Relaxed structures from a DFT study of the In vacancy at the perfect screw dislocation in InP (F-43m)

They can include metastable forms and reference structures, such as a clean host or a free molecule. Learned potentials proposed many of the starting structures, and made any amorphous part.

The defect in the dipole's cell (In287P288, charge -3), relaxed in r2SCAN:
575
Lattice="22.1075 -20.4519 2.0873 21.4886 20.4519 -2.0897 0 0 16.707" pbc="T T T"
In 31.307 10.642 -1.025
P 14.415 9.723 -0.796
P 28.888 9.852 -0.804
In 14.412 7.17 -0.711
In 16.844 10.579 -0.664
P 19.257 6.388 -0.551
P 26.487 6.434 -0.609
P 21.634 9.817 -0.589
In 24.044 10.663 -0.626
P 16.813 13.141 -0.605
In 26.442 14.095 -0.642
In 21.67 7.268 -0.534
P 24.039 13.23 -0.548
In 19.232 13.993 -0.538
In 19.292 3.846 -0.388
P 19.187 16.56 -0.346
In 21.583 17.442 -0.331
In 42.374 0.408 0.026
P 21.495 19.998 -0.023
In 6.016 0.493 0.106
In 31.263 0.556 0.185
P 26.754 -3.798 0.41
In 14.696 -3.068 0.41
P 5.918 3.036 0.415
In 29.171 -2.92 0.511
In 37.411 3.743 0.45
P 35.011 2.823 0.632
P 12.346 -4.045 0.737
In 8.329 3.848 0.676
In 12.276 -6.564 0.818
P 8.334 6.416 0.781
P 31.639 -7.218 0.862
In 32.547 7.23 0.919
P 10.76 9.778 1.02
P 32.549 9.793 1.027
In 10.758 7.213 1.131
P 9.832 -7.249 1.181
In 34.049 -6.383 1.235
P 30.112 6.5 1.248
P 33.999 -3.784 1.34
In 30.12 3.968 1.322
In 13.197 10.58 1.254
In 27.678 10.696 1.322
P 13.237 2.894 1.379
P 15.626 6.344 1.422
P 27.688 13.263 1.413
P 11.151 -0.613 1.519
In 18.046 7.213 1.529
In 25.276 7.288 1.488
P 18.022 9.766 1.47
P 25.272 9.843 1.462
In 20.444 10.621 1.521
In 15.606 13.981 1.473
P 4.936 -3.79 1.642
In 36.447 -3.047 1.636
In 7.329 -2.884 1.565
P 27.74 3.022 1.628
In 15.639 3.791 1.582
P 22.872 6.413 1.573
P 20.411 13.184 1.579
In 22.819 14.041 1.569
P 20.497 2.975 1.738
In 22.898 3.866 1.729
P 22.784 16.605 1.747
P 36.256 -0.496 1.98
In 13.461 0.388 2.001
In 27.707 0.463 1.974
P 18.204 -0.461 2.11
P 25.335 -0.413 2.063
In 2.381 0.447 2.083
In 20.596 0.437 2.059
In 38.697 0.375 2.09
P 7.234 -0.357 2.173
P 20.806 -17.489 2.407
In 23.206 -16.603 2.413
P 23.102 -3.832 2.389
In 18.282 -3.006 2.384
In 25.506 -2.945 2.446
P 15.883 -3.89 2.525
P 38.648 2.919 2.506
In 4.717 3.874 2.521
P 23.181 -14.044 2.565
In 18.326 -13.262 2.607
In 25.59 -13.175 2.644
In 20.733 -9.822 2.614
P 20.726 -7.264 2.558
In 23.134 -6.384 2.566
P 15.916 -14.14 2.711
P 18.325 -10.7 2.668
P 25.59 -10.613 2.671
P 28.008 -7.178 2.722
In 15.889 -6.444 2.665
P 30.466 -3.757 2.712
In 11.029 -3.02 2.696
In 28.002 -9.738 2.813
P 9.556 3.123 2.836
In 33.785 3.768 2.831
In 13.48 -9.857 2.885
P 13.486 -7.301 2.921
In 30.436 -6.333 2.91
P 33.781 6.34 2.951
In 9.482 0.587 3.088
In 31.286 0.587 3.139
In 31.319 10.668 3.154
P 35.295 -7.313 3.305
In 8.613 -6.337 3.317
P 11.992 6.349 3.272
P 31.35 3.124 3.383
In 11.994 3.78 3.392
In 28.893 7.299 3.383
P 14.397 9.763 3.391
P 28.903 9.856 3.391
P 8.659 -3.759 3.515
In 32.847 -3.026 3.529
In 14.412 7.203 3.485
In 26.44 14.082 3.538
P 19.247 6.37 3.643
P 26.492 6.444 3.574
P 21.631 9.805 3.628
In 16.834 10.591 3.574
In 24.04 10.651 3.576
P 16.797 13.156 3.58
P 24.039 13.217 3.643
P 37.685 -3.907 3.701
P 16.859 2.926 3.721
In 26.513 3.893 3.701
In 21.661 7.256 3.666
In 19.219 13.999 3.702
In 3.692 -2.964 3.779
In 40.091 -3.039 3.84
P 24.115 3.013 3.835
In 19.27 3.823 3.802
P 19.166 16.572 3.841
In 21.566 17.45 3.868
P 39.997 -0.48 4.115
P 29.036 -0.355 4.052
In 16.899 0.395 4.136
In 24.186 0.474 4.142
P 14.459 -0.483 4.249
P 3.53 -0.422 4.165
P 21.809 -0.435 4.162
In 5.901 0.45 4.249
In 35.262 0.374 4.226
In 42.389 0.406 4.165
P 21.458 20.008 4.168
P 24.424 -17.454 4.482
In 19.569 -16.656 4.517
P 19.499 -3.869 4.481
In 21.897 -2.977 4.459
In 19.518 -6.421 4.644
P 26.744 -3.781 4.583
In 14.63 -3.027 4.587
P 5.941 3.016 4.594
In 37.426 3.773 4.648
P 19.55 -14.093 4.679
P 26.803 -14.02 4.737
In 21.958 -13.213 4.659
P 21.954 -10.652 4.704
In 24.366 -9.777 4.745
P 17.115 -7.3 4.738
P 24.361 -7.217 4.674
In 29.147 -2.876 4.665
P 32.95 -0.617 4.708
In 14.707 -13.284 4.836
In 17.115 -9.856 4.771
In 26.774 -6.34 4.776
P 35.028 2.887 4.847
In 29.215 -13.171 4.924
P 14.712 -10.727 4.928
P 29.212 -10.614 4.917
P 12.19 -3.775 4.888
In 8.327 3.962 4.898
P 31.643 -7.251 5.041
In 12.221 -6.369 4.989
P 8.319 6.495 4.972
In 32.536 7.214 5.088
In 31.64 -9.812 5.155
P 10.759 9.79 5.198
P 32.543 9.78 5.199
In 10.764 7.228 5.31
P 9.828 -7.214 5.366
In 34.101 -6.577 5.412
P 30.122 6.423 5.438
P 34.15 -4.054 5.49
In 30.119 3.858 5.543
In 13.195 10.583 5.483
In 27.652 10.695 5.501
P 13.219 2.832 5.592
P 15.621 6.324 5.597
P 27.667 13.254 5.602
In 7.35 -2.932 5.719
In 18.043 7.224 5.731
In 25.255 7.291 5.668
P 18.037 9.773 5.668
P 25.258 9.842 5.66
In 15.618 13.959 5.7
P 4.943 -3.808 5.816
In 36.511 -3.094 5.82
P 27.713 3.044 5.808
In 15.624 3.767 5.773
P 22.856 6.426 5.773
In 20.503 10.575 5.828
P 20.412 13.163 5.777
In 22.809 14.031 5.771
P 20.497 2.978 5.917
In 22.894 3.887 5.906
P 22.797 16.607 5.92
In 9.454 0.548 6.043
In 27.821 0.508 6.117
P 18.197 -0.473 6.207
P 36.568 -0.545 6.181
P 25.42 -0.389 6.242
In 20.579 0.44 6.199
P 7.116 -0.42 6.302
In 2.362 0.445 6.299
In 38.903 0.386 6.275
In 13.356 0.354 6.436
In 18.267 -3.013 6.542
P 20.802 -17.494 6.577
In 23.201 -16.611 6.584
P 23.118 -3.822 6.577
In 25.521 -2.925 6.633
P 23.181 -14.051 6.738
P 20.734 -7.256 6.742
In 23.143 -6.376 6.748
P 15.871 -3.905 6.657
P 38.684 2.921 6.679
In 4.711 3.872 6.672
In 18.333 -13.249 6.786
In 25.59 -13.177 6.821
P 25.584 -10.619 6.845
In 20.739 -9.814 6.794
In 15.884 -6.459 6.824
P 15.926 -14.116 6.904
P 18.331 -10.688 6.853
P 27.992 -7.204 6.892
P 30.416 -3.799 6.853
In 13.472 -9.864 7.021
In 28.001 -9.764 6.985
P 13.474 -7.305 7.017
P 32.948 -0.619 6.97
P 9.543 2.985 6.966
In 33.738 3.778 7.035
In 30.414 -6.36 7.073
In 11.032 -3.127 7.132
P 33.764 6.348 7.133
In 31.302 10.642 7.332
P 11.976 6.339 7.442
In 8.586 -6.358 7.511
In 32.851 -3.138 7.455
In 11.944 3.778 7.547
In 28.874 7.303 7.53
P 35.292 -7.308 7.564
P 11.15 -0.61 7.614
P 31.339 2.993 7.607
P 14.425 9.722 7.559
P 28.885 9.853 7.561
P 8.608 -3.796 7.732
In 14.408 7.175 7.663
In 23.904 10.622 7.746
In 26.41 14.082 7.724
P 19.267 6.407 7.832
P 26.479 6.442 7.752
In 21.652 7.419 7.839
In 16.883 10.53 7.843
P 16.84 13.116 7.76
P 24.026 13.209 7.84
P 37.676 -3.924 7.927
P 16.896 2.944 7.902
In 26.499 3.893 7.905
In 3.701 -2.955 7.954
P 24.101 3.016 8.012
In 19.289 3.878 7.977
P 21.506 9.92 8.04
In 19.287 13.936 7.976
P 19.188 16.535 8.016
In 21.573 17.434 8.047
In 40.081 -3.055 8.054
In 35.157 0.333 8.147
P 3.615 -0.406 8.342
P 21.773 -0.427 8.326
P 28.923 -0.413 8.277
In 17.104 0.425 8.307
In 24.166 0.476 8.285
P 21.494 19.997 8.334
P 14.773 -0.528 8.401
P 39.992 -0.494 8.377
In 42.373 0.404 8.386
In 6.012 0.491 8.464
In 31.263 0.557 8.538
In 21.879 -2.969 8.629
P 24.414 -17.452 8.661
In 19.59 -16.639 8.697
P 19.478 -3.86 8.653
In 21.967 -13.21 8.834
In 19.506 -6.415 8.819
P 26.755 -3.798 8.763
In 14.695 -3.067 8.765
P 5.915 3.034 8.77
In 37.411 3.743 8.804
P 19.561 -14.083 8.855
P 26.805 -14.019 8.915
P 21.96 -10.652 8.881
In 17.101 -9.849 8.949
In 24.37 -9.779 8.924
P 17.098 -7.288 8.916
P 24.363 -7.222 8.853
In 29.171 -2.919 8.866
In 14.691 -13.261 9.017
In 26.776 -6.352 8.952
P 35.01 2.823 8.986
In 8.325 3.848 9.03
In 29.211 -13.147 9.134
P 14.686 -10.695 9.105
P 29.217 -10.592 9.107
P 12.345 -4.044 9.092
P 8.331 6.415 9.135
P 31.639 -7.22 9.215
In 12.275 -6.563 9.172
In 31.652 -9.791 9.337
In 32.542 7.23 9.273
P 10.757 9.777 9.372
P 32.546 9.793 9.382
P 9.833 -7.249 9.538
In 10.756 7.212 9.484
In 34.05 -6.388 9.597
P 30.107 6.501 9.603
In 13.201 10.57 9.605
P 34.001 -3.786 9.695
P 13.239 2.893 9.733
In 30.116 3.97 9.676
In 27.636 10.692 9.677
P 15.644 6.349 9.772
In 25.241 7.313 9.842
P 18.303 9.862 9.811
P 25.238 9.86 9.817
P 27.683 13.261 9.768
In 15.628 13.965 9.825
In 7.322 -2.888 9.923
P 11.15 -0.613 9.877
In 15.64 3.806 9.936
P 22.847 6.438 9.925
In 18.037 7.364 9.877
P 20.424 12.871 9.947
In 22.674 13.994 9.928
P 4.934 -3.798 10.001
In 36.45 -3.05 9.999
P 27.737 3.025 9.981
P 20.498 2.98 10.09
In 22.887 3.907 10.082
P 22.786 16.584 10.105
P 36.256 -0.496 10.334
In 27.706 0.466 10.327
P 25.335 -0.412 10.415
In 2.377 0.445 10.442
In 13.46 0.389 10.357
In 20.596 0.448 10.412
In 38.698 0.373 10.446
P 18.206 -0.46 10.463
P 7.232 -0.36 10.528
P 23.102 -3.832 10.742
In 18.282 -3.004 10.737
P 20.805 -17.491 10.76
In 23.205 -16.604 10.768
In 25.505 -2.943 10.799
P 23.18 -14.045 10.918
P 20.727 -7.264 10.911
In 23.134 -6.384 10.92
P 15.884 -3.89 10.878
P 38.648 2.919 10.859
In 4.715 3.874 10.876
In 18.325 -13.263 10.96
In 25.589 -13.176 10.997
P 18.325 -10.7 11.021
P 25.59 -10.614 11.024
In 20.733 -9.823 10.967
In 15.889 -6.444 11.018
P 15.916 -14.14 11.064
P 28.008 -7.179 11.075
P 30.466 -3.758 11.065
In 11.027 -3.021 11.052
In 13.477 -9.857 11.239
In 28.002 -9.739 11.167
P 9.554 3.125 11.188
In 33.784 3.768 11.184
P 13.486 -7.302 11.274
In 30.437 -6.334 11.263
P 33.78 6.34 11.304
In 9.478 0.589 11.44
In 31.286 0.587 11.492
In 31.309 10.667 11.507
P 11.992 6.35 11.623
P 35.303 -7.318 11.657
In 8.603 -6.34 11.671
P 31.349 3.123 11.735
In 11.995 3.782 11.742
In 28.882 7.301 11.736
P 14.413 9.77 11.737
P 21.49 9.896 11.702
P 28.893 9.858 11.737
In 14.414 7.213 11.814
In 16.895 10.557 11.768
P 8.658 -3.761 11.87
In 32.848 -3.028 11.882
P 26.481 6.449 11.921
In 23.893 10.616 11.913
P 16.826 13.141 11.922
In 19.281 13.975 11.898
In 26.408 14.074 11.88
P 19.261 6.39 11.962
In 21.649 7.406 11.999
P 24.025 13.201 11.968
P 37.692 -3.914 12.055
In 3.678 -2.971 12.134
P 16.866 2.93 12.07
In 19.272 3.857 12.143
In 26.507 3.901 12.052
In 40.101 -3.043 12.194
P 24.112 3.015 12.178
P 19.169 16.558 12.192
In 21.56 17.451 12.2
P 29.036 -0.356 12.404
P 39.998 -0.479 12.469
P 3.532 -0.423 12.52
P 21.81 -0.435 12.511
In 16.903 0.402 12.486
In 42.388 0.408 12.52
In 24.185 0.478 12.492
P 21.46 20.01 12.521
P 14.464 -0.483 12.601
In 35.262 0.374 12.579
In 5.899 0.451 12.603
P 24.423 -17.454 12.837
P 19.499 -3.869 12.834
In 21.897 -2.976 12.812
In 19.569 -16.656 12.871
P 26.744 -3.782 12.935
In 14.63 -3.027 12.94
P 5.943 3.018 12.948
P 19.55 -14.093 13.032
In 21.958 -13.213 13.013
P 24.361 -7.217 13.027
In 19.518 -6.421 12.997
In 29.147 -2.877 13.017
In 37.426 3.773 13.001
P 26.802 -14.02 13.091
P 21.955 -10.652 13.057
In 17.115 -9.857 13.124
In 24.366 -9.777 13.098
P 17.115 -7.3 13.091
In 26.774 -6.34 13.129
P 32.95 -0.617 13.061
In 14.706 -13.284 13.189
P 12.192 -3.778 13.241
P 35.028 2.887 13.199
In 8.327 3.966 13.249
In 29.213 -13.169 13.277
P 14.711 -10.728 13.281
P 29.211 -10.613 13.272
In 12.22 -6.372 13.341
P 8.32 6.499 13.325
P 31.644 -7.251 13.394
In 32.535 7.213 13.44
In 31.641 -9.812 13.507
P 32.541 9.779 13.548
P 10.762 9.793 13.553
P 9.826 -7.216 13.717
In 10.765 7.231 13.657
In 34.105 -6.579 13.755
P 34.152 -4.055 13.843
P 30.121 6.421 13.787
In 13.202 10.587 13.809
In 27.647 10.698 13.844
P 13.221 2.833 13.942
In 30.118 3.856 13.895
P 15.623 6.326 13.937
In 20.506 10.582 13.914
P 27.665 13.256 13.941
In 18.047 7.226 14.026
In 25.253 7.291 14.019
P 18.039 9.774 13.963
P 25.251 9.842 13.97
In 15.621 13.965 13.992
In 7.348 -2.932 14.071
In 15.626 3.77 14.115
P 22.855 6.419 14.081
P 20.412 13.167 14.073
In 22.809 14.036 14.066
P 4.944 -3.812 14.166
In 36.515 -3.094 14.164
P 27.712 3.042 14.157
In 22.897 3.883 14.249
P 20.499 2.977 14.256
P 22.799 16.61 14.26
In 9.458 0.551 14.394
P 36.569 -0.544 14.535
In 20.581 0.439 14.548
In 27.821 0.506 14.469
P 18.199 -0.473 14.559
P 25.42 -0.392 14.591
In 2.362 0.447 14.649
In 38.904 0.388 14.625
P 7.12 -0.418 14.653
In 13.358 0.354 14.785
P 20.802 -17.491 14.93
In 23.201 -16.61 14.937
P 23.118 -3.822 14.93
In 18.267 -3.014 14.895
P 15.872 -3.906 15.01
In 25.521 -2.926 14.985
P 38.685 2.922 15.032
In 4.712 3.875 15.025
P 23.182 -14.05 15.092
In 18.333 -13.249 15.14
In 20.739 -9.814 15.148
P 20.734 -7.256 15.095
In 23.143 -6.377 15.101
In 25.59 -13.176 15.175
P 18.33 -10.688 15.206
P 25.584 -10.618 15.199
P 27.992 -7.204 15.245
In 15.884 -6.46 15.177
P 30.416 -3.799 15.205
P 15.926 -14.117 15.256
In 28.001 -9.763 15.338
P 32.948 -0.618 15.323
P 9.546 2.988 15.317
In 13.471 -9.866 15.373
P 13.473 -7.307 15.37
In 30.414 -6.359 15.424
In 33.738 3.778 15.387
In 11.034 -3.129 15.482
P 33.764 6.347 15.485
In 32.851 -3.138 15.805
P 11.979 6.344 15.795
P 35.292 -7.305 15.913
In 8.586 -6.358 15.86
In 11.947 3.78 15.894
In 28.882 7.301 15.881
P 11.153 -0.612 15.962
P 31.34 2.991 15.959
P 8.609 -3.796 16.083
P 37.678 -3.922 16.276
In 3.704 -2.952 16.295
P 16.893 2.942 16.252
In 26.505 3.883 16.256
In 40.081 -3.044 16.376
P 24.105 3.007 16.358
In 35.158 0.334 16.499
P 28.923 -0.414 16.63
In 24.169 0.467 16.637
P 39.992 -0.489 16.73
P 3.619 -0.404 16.692
P 21.773 -0.429 16.677
In 17.105 0.419 16.659
P 14.773 -0.528 16.752
P 24.416 -17.449 17.014
In 19.591 -16.638 17.05
P 19.477 -3.861 17.006
In 21.879 -2.971 16.983
P 19.561 -14.082 17.209
In 21.967 -13.209 17.187
P 21.959 -10.651 17.234
P 24.363 -7.222 17.207
In 19.505 -6.415 17.173
P 26.806 -14.016 17.269
In 17.101 -9.849 17.302
In 24.369 -9.779 17.277
P 17.097 -7.289 17.27
In 26.776 -6.351 17.306
In 14.691 -13.262 17.37
In 29.213 -13.146 17.487
P 14.686 -10.695 17.458
P 29.218 -10.59 17.461
In 31.654 -9.789 17.688
